Relaxed structures: P-3m1 MgCl2(0001) on F-43m InAs(100)

10 cells of MgCl2(0001) on 6 of InAs(100), with [1-100] along [001]; the film is strained by +1.1% and −2.8% in the plane and +0.8% along its normal. The learned potential PET-MAD placed the film on the substrate, for up to three pairs of terminations. DFT then relaxed up to 6 Å on each side of the interface, with the rest of the substrate held and the rest of the film rigid, and the same atoms of each slab alone.

The interface (48 As, 80 Cl, 48 In and 40 Mg atoms), relaxed in r2SCAN+rVV10:
216
Lattice="4.3047 4.3047 0 -12.914 12.914 0 0 0 60.48" pbc="T T F"
In -4.298 4.301 7.552
In -8.603 8.605 7.552
In -12.908 12.91 7.552
As -1.806 4.308 7.677
As 1.816 4.307 7.677
As -6.111 8.613 7.677
As -2.489 8.612 7.677
As -10.415 12.917 7.677
As -6.794 12.917 7.677
In -2.152 2.154 9.276
In 2.153 2.156 9.277
In -6.457 6.458 9.276
In -2.151 6.461 9.277
In -10.761 10.763 9.276
In -6.456 10.765 9.277
As 0 2.145 10.812
As -4.305 6.45 10.812
As 0 6.464 10.814
As -8.61 10.755 10.812
As -4.304 10.768 10.814
As -8.609 15.073 10.814
In 0 0 12.322
In -4.305 4.305 12.322
In 0 4.305 12.322
In -8.609 8.609 12.322
In -4.305 8.609 12.322
In -8.609 12.914 12.322
As -2.152 4.305 13.844
As 2.152 4.305 13.844
As -6.457 8.609 13.844
As -2.152 8.609 13.844
As -10.762 12.914 13.844
As -6.457 12.914 13.844
In -2.152 2.152 15.366
In 2.152 2.152 15.366
In -6.457 6.457 15.366
In -2.152 6.457 15.366
In -10.762 10.762 15.366
In -6.457 10.762 15.366
As 0 2.152 16.888
As -4.305 6.457 16.888
As 0 6.457 16.888
As -8.609 10.762 16.888
As -4.305 10.762 16.888
As -8.609 15.066 16.888
In 0 0 18.41
In -4.305 4.305 18.41
In 0 4.305 18.41
In -8.609 8.609 18.41
In -4.305 8.609 18.41
In -8.609 12.914 18.41
As -2.152 4.305 19.932
As 2.152 4.305 19.932
As -6.457 8.609 19.932
As -2.152 8.609 19.932
As -10.762 12.914 19.932
As -6.457 12.914 19.932
In -2.152 2.152 21.454
In 2.152 2.152 21.454
In -6.457 6.457 21.454
In -2.152 6.457 21.454
In -10.762 10.762 21.454
In -6.457 10.762 21.454
As 0 2.152 22.976
As -4.305 6.457 22.976
As 0 6.457 22.976
As -8.609 10.762 22.976
As -4.305 10.762 22.976
As -8.609 15.066 22.976
In 0 0 24.498
In -4.305 4.305 24.498
In 0 4.305 24.498
In -8.609 8.609 24.498
In -4.305 8.609 24.498
In -8.609 12.914 24.498
As -2.145 4.304 26.011
As 2.144 4.302 26.009
As -6.452 8.608 26.01
As -2.159 8.608 26.009
As -10.754 12.915 26.009
As -6.463 12.916 26.01
In 2.15 2.151 27.542
In -2.149 6.457 27.541
In 2.148 6.453 27.538
In -10.757 10.765 27.541
In -6.459 10.762 27.537
In -2.157 10.759 27.541
As -4.304 6.124 29.146
As -8.605 15.406 29.145
As -0.01 1.814 29.151
As 0.004 6.787 29.16
As -8.603 10.435 29.158
As -4.314 11.093 29.152
In -0.007 4.3 29.343
In -4.313 8.608 29.332
In -8.603 12.921 29.34
Cl -2.303 2.426 32.595
Cl 1.156 3.304 32.599
Cl -4.899 4.994 32.63
Cl -1.453 5.864 32.616
Cl -7.45 7.593 32.608
Cl -4.017 8.452 32.625
Cl -10.077 10.164 32.616
Cl -6.602 11.043 32.599
Cl -12.628 12.752 32.611
Cl -9.198 13.595 32.626
Mg -0.301 1.842 33.961
Mg -2.888 4.42 33.985
Mg 0.563 5.296 33.99
Mg -5.474 6.997 33.999
Mg -2.01 7.864 34.016
Mg -8.049 9.594 33.962
Mg -4.606 10.471 33.985
Mg -10.648 12.16 34.002
Mg -7.183 13.025 34.011
Mg -9.765 15.631 33.988
Cl -0.875 3.84 35.362
Cl 2.566 4.714 35.37
Cl -3.466 6.426 35.38
Cl -0.011 7.282 35.388
Cl -6.045 9.019 35.363
Cl -2.614 9.871 35.385
Cl -8.633 11.582 35.375
Cl -5.176 12.46 35.377
Cl -11.214 14.186 35.362
Cl -7.782 15.029 35.388
Cl -2.356 2.37 38.468
Cl 1.088 3.231 38.468
Cl -4.939 4.953 38.468
Cl -1.495 5.814 38.468
Cl -7.521 7.535 38.468
Cl -4.077 8.396 38.468
Cl -10.104 10.118 38.468
Cl -6.66 10.979 38.468
Cl -12.687 12.701 38.468
Cl -9.243 13.562 38.468
Mg -0.354 1.789 39.85
Mg -2.937 4.371 39.85
Mg 0.507 5.232 39.85
Mg -5.52 6.954 39.85
Mg -2.076 7.815 39.85
Mg -8.103 9.537 39.85
Mg -4.659 10.398 39.85
Mg -10.685 12.12 39.85
Mg -7.242 12.981 39.85
Mg -9.825 15.563 39.85
Cl -0.936 3.789 41.228
Cl 2.507 4.65 41.228
Cl -3.519 6.372 41.228
Cl -0.075 7.233 41.228
Cl -6.102 8.955 41.228
Cl -2.658 9.816 41.228
Cl -8.685 11.538 41.228
Cl -5.241 12.399 41.228
Cl -11.267 14.12 41.228
Cl -7.824 14.981 41.228
Cl -2.356 2.37 44.362
Cl 1.088 3.231 44.362
Cl -4.939 4.953 44.362
Cl -1.495 5.814 44.362
Cl -7.521 7.535 44.362
Cl -4.077 8.396 44.362
Cl -10.104 10.118 44.362
Cl -6.66 10.979 44.362
Cl -12.687 12.701 44.362
Cl -9.243 13.562 44.362
Mg -0.354 1.789 45.743
Mg -2.937 4.371 45.743
Mg 0.507 5.232 45.743
Mg -5.52 6.954 45.743
Mg -2.076 7.815 45.743
Mg -8.103 9.537 45.743
Mg -4.659 10.398 45.743
Mg -10.685 12.12 45.743
Mg -7.242 12.981 45.743
Mg -9.825 15.563 45.743
Cl -0.936 3.789 47.121
Cl 2.507 4.65 47.121
Cl -3.519 6.372 47.121
Cl -0.075 7.233 47.121
Cl -6.102 8.955 47.121
Cl -2.658 9.816 47.121
Cl -8.685 11.538 47.121
Cl -5.241 12.399 47.121
Cl -11.267 14.12 47.121
Cl -7.824 14.981 47.121
Cl 1.045 3.188 50.218
Cl -1.538 5.771 50.218
Cl 1.906 6.632 50.218
Cl -4.121 8.354 50.218
Cl -0.677 9.215 50.218
Cl -6.704 10.937 50.218
Cl -3.26 11.798 50.218
Cl -9.286 13.52 50.218
Cl -5.843 14.381 50.218
Cl -8.425 16.963 50.218
Mg -0.397 1.749 51.594
Mg -2.979 4.332 51.594
Mg 0.464 5.192 51.594
Mg -5.562 6.914 51.594
Mg -2.119 7.775 51.594
Mg -8.145 9.497 51.594
Mg -4.701 10.358 51.594
Mg -10.728 12.08 51.594
Mg -7.284 12.941 51.594
Mg -9.867 15.524 51.594
Cl -0.975 3.751 52.983
Cl 2.468 4.612 52.983
Cl -3.558 6.333 52.983
Cl -0.114 7.194 52.983
Cl -6.141 8.916 52.983
Cl -2.697 9.777 52.983
Cl -8.724 11.499 52.983
Cl -5.28 12.36 52.983
Cl -11.306 14.082 52.983
Cl -7.863 14.943 52.983

The strained slab of P-3m1 MgCl2(0001) alone (80 Cl and 40 Mg atoms), relaxed in r2SCAN+rVV10:
120
Lattice="4.3047 4.3047 0 -12.914 12.914 0 0 0 33.6" pbc="T T F"
Cl -2.294 2.425 6.619
Cl 1.15 3.287 6.62
Cl -4.876 5.009 6.62
Cl -1.432 5.869 6.62
Cl -7.453 7.591 6.621
Cl -4.014 8.454 6.619
Cl -10.039 10.174 6.619
Cl -6.594 11.035 6.62
Cl -12.626 12.756 6.619
Cl -9.179 13.62 6.618
Mg -0.293 1.846 8.008
Mg -2.875 4.429 8.007
Mg 0.568 5.29 8.008
Mg -5.459 7.015 8.007
Mg -2.013 7.873 8.007
Mg -8.04 9.595 8.008
Mg -4.594 10.455 8.009
Mg -10.623 12.179 8.007
Mg -7.179 13.04 8.007
Mg -9.763 15.621 8.009
Cl -0.873 3.845 9.385
Cl 2.572 4.706 9.386
Cl -3.456 6.429 9.381
Cl -0.011 7.291 9.384
Cl -6.037 9.015 9.387
Cl -2.59 9.873 9.385
Cl -8.619 11.595 9.384
Cl -5.176 12.455 9.383
Cl -11.204 14.178 9.385
Cl -7.759 15.039 9.385
Cl -2.353 2.366 12.468
Cl 1.091 3.227 12.468
Cl -4.936 4.949 12.468
Cl -1.492 5.809 12.468
Cl -7.519 7.531 12.468
Cl -4.075 8.392 12.468
Cl -10.101 10.114 12.468
Cl -6.658 10.975 12.468
Cl -12.684 12.697 12.468
Cl -9.24 13.558 12.468
Mg -0.351 1.784 13.849
Mg -2.934 4.367 13.849
Mg 0.509 5.228 13.849
Mg -5.517 6.95 13.849
Mg -2.073 7.811 13.849
Mg -8.1 9.533 13.849
Mg -4.656 10.394 13.849
Mg -10.683 12.116 13.849
Mg -7.239 12.977 13.849
Mg -9.822 15.559 13.849
Cl -0.934 3.785 15.227
Cl 2.51 4.646 15.227
Cl -3.516 6.368 15.227
Cl -0.073 7.229 15.227
Cl -6.099 8.951 15.227
Cl -2.655 9.812 15.227
Cl -8.682 11.534 15.227
Cl -5.238 12.395 15.227
Cl -11.265 14.116 15.227
Cl -7.821 14.977 15.227
Cl -2.353 2.366 18.361
Cl 1.091 3.227 18.361
Cl -4.936 4.949 18.361
Cl -1.492 5.809 18.361
Cl -7.519 7.531 18.361
Cl -4.075 8.392 18.361
Cl -10.101 10.114 18.361
Cl -6.658 10.975 18.361
Cl -12.684 12.697 18.361
Cl -9.24 13.558 18.361
Mg -0.351 1.784 19.742
Mg -2.934 4.367 19.742
Mg 0.509 5.228 19.742
Mg -5.517 6.95 19.742
Mg -2.073 7.811 19.742
Mg -8.1 9.533 19.742
Mg -4.656 10.394 19.742
Mg -10.683 12.116 19.742
Mg -7.239 12.977 19.742
Mg -9.822 15.559 19.742
Cl -0.934 3.785 21.12
Cl 2.51 4.646 21.12
Cl -3.516 6.368 21.12
Cl -0.073 7.229 21.12
Cl -6.099 8.951 21.12
Cl -2.655 9.812 21.12
Cl -8.682 11.534 21.12
Cl -5.238 12.395 21.12
Cl -11.265 14.116 21.12
Cl -7.821 14.977 21.12
Cl 1.048 3.184 24.218
Cl -1.535 5.767 24.218
Cl 1.908 6.628 24.218
Cl -4.118 8.35 24.218
Cl -0.674 9.211 24.218
Cl -6.701 10.933 24.218
Cl -3.257 11.794 24.218
Cl -9.284 13.515 24.218
Cl -5.84 14.377 24.218
Cl -8.423 16.959 24.218
Mg -0.394 1.745 25.593
Mg -2.977 4.327 25.593
Mg 0.467 5.188 25.593
Mg -5.56 6.91 25.593
Mg -2.116 7.771 25.593
Mg -8.142 9.493 25.593
Mg -4.699 10.354 25.593
Mg -10.725 12.076 25.593
Mg -7.281 12.937 25.593
Mg -9.864 15.52 25.593
Cl -0.973 3.747 26.982
Cl 2.471 4.607 26.982
Cl -3.555 6.329 26.982
Cl -0.112 7.19 26.982
Cl -6.138 8.912 26.982
Cl -2.695 9.773 26.982
Cl -8.721 11.495 26.982
Cl -5.277 12.356 26.982
Cl -11.304 14.078 26.982
Cl -7.86 14.939 26.982

The interface (48 As, 80 Cl, 48 In and 40 Mg atoms), relaxed in r2SCAN+rVV10:
216
Lattice="4.3047 4.3047 0 -12.914 12.914 0 0 0 61.44" pbc="T T F"
As 2.148 4.309 6.826
As -2.156 8.614 6.826
As -6.461 12.918 6.826
In 2.151 2.656 8.742
In -2.154 6.961 8.742
In -6.458 11.265 8.742
In 2.152 5.948 8.757
In -2.152 10.253 8.757
In -6.457 14.557 8.757
As 0.004 2.158 10.196
As -4.301 6.463 10.196
As -0.005 6.462 10.195
As -8.605 10.767 10.196
As -4.31 10.766 10.195
As -8.615 15.071 10.195
In -4.281 4.311 11.744
In -0.024 4.31 11.744
In -8.585 8.616 11.744
In -4.329 8.615 11.744
In -12.89 12.92 11.744
In -8.634 12.92 11.744
As -2.152 4.305 13.256
As 2.152 4.305 13.256
As -6.457 8.609 13.256
As -2.152 8.609 13.256
As -10.762 12.914 13.256
As -6.457 12.914 13.256
In -2.152 2.152 14.778
In 2.152 2.152 14.778
In -6.457 6.457 14.778
In -2.152 6.457 14.778
In -10.762 10.762 14.778
In -6.457 10.762 14.778
As 0 2.152 16.3
As -4.305 6.457 16.3
As 0 6.457 16.3
As -8.609 10.762 16.3
As -4.305 10.762 16.3
As -8.609 15.066 16.3
In 0 0 17.822
In -4.305 4.305 17.822
In 0 4.305 17.822
In -8.609 8.609 17.822
In -4.305 8.609 17.822
In -8.609 12.914 17.822
As -2.152 4.305 19.344
As 2.152 4.305 19.344
As -6.457 8.609 19.344
As -2.152 8.609 19.344
As -10.762 12.914 19.344
As -6.457 12.914 19.344
In -2.152 2.152 20.866
In 2.152 2.152 20.866
In -6.457 6.457 20.866
In -2.152 6.457 20.866
In -10.762 10.762 20.866
In -6.457 10.762 20.866
As 0 2.152 22.388
As -4.305 6.457 22.388
As 0 6.457 22.388
As -8.609 10.762 22.388
As -4.305 10.762 22.388
As -8.609 15.066 22.388
In 0 0 23.91
In -4.305 4.305 23.91
In 0 4.305 23.91
In -8.609 8.609 23.91
In -4.305 8.609 23.91
In -8.609 12.914 23.91
As -2.152 4.305 25.431
As 2.152 4.305 25.431
As -6.457 8.609 25.431
As -2.152 8.609 25.431
As -10.762 12.914 25.431
As -6.457 12.914 25.431
In -2.115 2.136 26.921
In -6.475 10.746 26.927
In -2.191 10.749 26.929
In -6.435 15.02 26.945
In 2.185 2.216 26.973
In -2.244 6.503 27.017
As 0.045 6.439 28.431
As -8.623 10.766 28.394
As -4.308 10.798 28.447
As 0.035 2.087 28.51
As -4.452 6.501 28.584
As -8.613 15.043 28.684
In -11.662 12.908 29.664
In -5.255 8.76 29.769
In -3.846 4.254 29.904
In -0.45 4.27 29.869
In -4.764 12.978 29.97
In -7.39 11.966 30.515
As -9.38 13.87 30.74
As -2.127 5.079 31.544
As -7.034 9.422 31.519
Cl 2.139 3.551 34.302
Cl -9.037 10.418 34.297
Cl -11.621 13.01 34.254
Cl -8.161 13.855 34.271
Cl -1.298 2.672 34.371
Cl -0.426 6.142 34.426
Cl -3.016 8.677 34.437
Cl -5.559 11.274 34.353
Cl -3.906 5.267 34.473
Cl -6.421 7.776 34.456
Mg -8.758 15.868 35.648
Mg 0.712 2.094 35.695
Mg -7.031 9.834 35.706
Mg -9.617 12.421 35.66
Mg -6.168 13.281 35.696
Mg -1.867 4.67 35.774
Mg 1.581 5.537 35.761
Mg -1.015 8.118 35.84
Mg -3.59 10.69 35.808
Mg -4.452 7.252 35.863
Cl -10.187 14.416 37.039
Cl -6.766 15.298 37.043
Cl 0.159 4.068 37.128
Cl 3.609 4.923 37.083
Cl -7.632 11.855 37.065
Cl -4.193 12.741 37.119
Cl -2.439 6.658 37.207
Cl 1.022 7.522 37.178
Cl -5.062 9.287 37.176
Cl -1.608 10.109 37.231
Cl -1.339 2.623 40.238
Cl 2.104 3.484 40.238
Cl -3.922 5.206 40.238
Cl -0.478 6.067 40.238
Cl -6.505 7.789 40.238
Cl -3.061 8.649 40.238
Cl -9.088 10.371 40.238
Cl -5.644 11.232 40.238
Cl -11.67 12.954 40.238
Cl -8.227 13.815 40.238
Mg 0.662 2.042 41.62
Mg -1.921 4.625 41.62
Mg 1.523 5.486 41.62
Mg -4.503 7.207 41.62
Mg -1.06 8.068 41.62
Mg -7.086 9.79 41.62
Mg -3.642 10.651 41.62
Mg -9.669 12.373 41.62
Mg -6.225 13.234 41.62
Mg -8.808 15.817 41.62
Cl 0.08 4.043 42.998
Cl 3.524 4.903 42.998
Cl -2.503 6.625 42.998
Cl 0.941 7.486 42.998
Cl -5.085 9.208 42.998
Cl -1.642 10.069 42.998
Cl -7.668 11.791 42.998
Cl -4.224 12.652 42.998
Cl -10.251 14.374 42.998
Cl -6.807 15.235 42.998
Cl -1.339 2.623 46.131
Cl 2.104 3.484 46.131
Cl -3.922 5.206 46.131
Cl -0.478 6.067 46.131
Cl -6.505 7.789 46.131
Cl -3.061 8.649 46.131
Cl -9.088 10.371 46.131
Cl -5.644 11.232 46.131
Cl -11.67 12.954 46.131
Cl -8.227 13.815 46.131
Mg 0.662 2.042 47.513
Mg -1.921 4.625 47.513
Mg 1.523 5.486 47.513
Mg -4.503 7.207 47.513
Mg -1.06 8.068 47.513
Mg -7.086 9.79 47.513
Mg -3.642 10.651 47.513
Mg -9.669 12.373 47.513
Mg -6.225 13.234 47.513
Mg -8.808 15.817 47.513
Cl 0.08 4.043 48.891
Cl 3.524 4.903 48.891
Cl -2.503 6.625 48.891
Cl 0.941 7.486 48.891
Cl -5.085 9.208 48.891
Cl -1.642 10.069 48.891
Cl -7.668 11.791 48.891
Cl -4.224 12.652 48.891
Cl -10.251 14.374 48.891
Cl -6.807 15.235 48.891
Cl -1.382 2.581 51.988
Cl 2.061 3.442 51.988
Cl -3.965 5.163 51.988
Cl -0.522 6.024 51.988
Cl -6.548 7.746 51.988
Cl -3.104 8.607 51.988
Cl -9.131 10.329 51.988
Cl -5.687 11.19 51.988
Cl -11.714 12.912 51.988
Cl -8.27 13.773 51.988
Mg 0.62 2.002 53.364
Mg -1.963 4.585 53.364
Mg 1.481 5.446 53.364
Mg -4.546 7.167 53.364
Mg -1.102 8.028 53.364
Mg -7.129 9.75 53.364
Mg -3.685 10.611 53.364
Mg -9.711 12.333 53.364
Mg -6.268 13.194 53.364
Mg -8.851 15.777 53.364
Cl 0.041 4.004 54.752
Cl 3.485 4.865 54.752
Cl -2.542 6.587 54.752
Cl 0.902 7.448 54.752
Cl -5.125 9.169 54.752
Cl -1.681 10.03 54.752
Cl -7.707 11.752 54.752
Cl -4.263 12.613 54.752
Cl -10.29 14.335 54.752
Cl -6.846 15.196 54.752
